Relaxed crystal structures

K4NiO4 (I-4), relaxed in r2SCAN:
{"group": "I-4", "cell": {"a": 7.91, "c": 5.637}, "sites": [["Ni", "2a", 0, 0, 0], ["O", "8g", 0.1936, 0.0285, 0.1646], ["K", "8g", 0.2282, 0.3538, 0.0687]]}

K4NiO4 (I-4), relaxed in HSE06:
{"group": "I-4", "cell": {"a": 8.136, "c": 5.191}, "sites": [["Ni", "2a", 0, 0, 0], ["O", "8g", 0.2003, 0.034, 0.1229], ["K", "8g", 0.2243, 0.3609, 0.0728]]}

K3NiO3 (C2/m), relaxed in r2SCAN:
{"group": "C2/m", "cell": {"a": 7.165, "b": 10.878, "c": 6.351, "beta": 101.45}, "sites": [["Ni", "4i", 0.1765, 0, 0.1435], ["O", "4i", 0.0909, 0, 0.8379], ["O", "8j", 0.2956, 0.1368, 0.2678], ["K", "4g", 0, 0.2547, 0], ["K", "4h", 0, 0.1828, 0.5], ["K", "4i", 0.6256, 0, 0.3465]]}

K5Ni2O6 (C2/m), relaxed in r2SCAN:
{"group": "C2/m", "cell": {"a": 7.053, "b": 10.526, "c": 6.58, "beta": 99.4}, "sites": [["Ni", "4i", 0.1602, 0, 0.1426], ["O", "4i", 0.1085, 0, 0.8523], ["O", "8j", 0.2656, 0.1425, 0.2552], ["K", "4g", 0, 0.286, 0], ["K", "4h", 0, 0.1736, 0.5], ["K", "2d", 0.5, 0, 0.5]]}

K5Ni2O6 (C2/m), relaxed in r2SCAN:
{"group": "C2/m", "cell": {"a": 8.862, "b": 6.258, "c": 8.922, "beta": 117.81}, "sites": [["Ni", "4i", 0.0298, 0, 0.17], ["O", "4g", 0, 0.1886, 0], ["O", "8j", 0.0443, 0.2055, 0.3111], ["K", "4i", 0.6442, 0, 0.9155], ["K", "4i", 0.7983, 0, 0.3784], ["K", "2d", 0, 0.5, 0.5]]}

K5Ni2O6 (Cm), relaxed in r2SCAN:
{"group": "Cm", "cell": {"a": 8.452, "b": 11.949, "c": 5.385, "beta": 94.65}, "sites": [["K", "2a", 0, 0, 0], ["K", "4b", 0.1525, 0.3314, 0.2329], ["K", "4b", 0.3399, 0.1621, 0.709], ["Ni", "2a", 0.3569, 0, 0.2079], ["Ni", "2a", 0.6526, 0, 0.7398], ["O", "2a", 0.5029, 0, 0.971], ["O", "2a", 0.5059, 0, 0.4724], ["O", "4b", 0.2444, 0.1261, 0.1894], ["O", "4b", 0.258, 0.3727, 0.76]]}
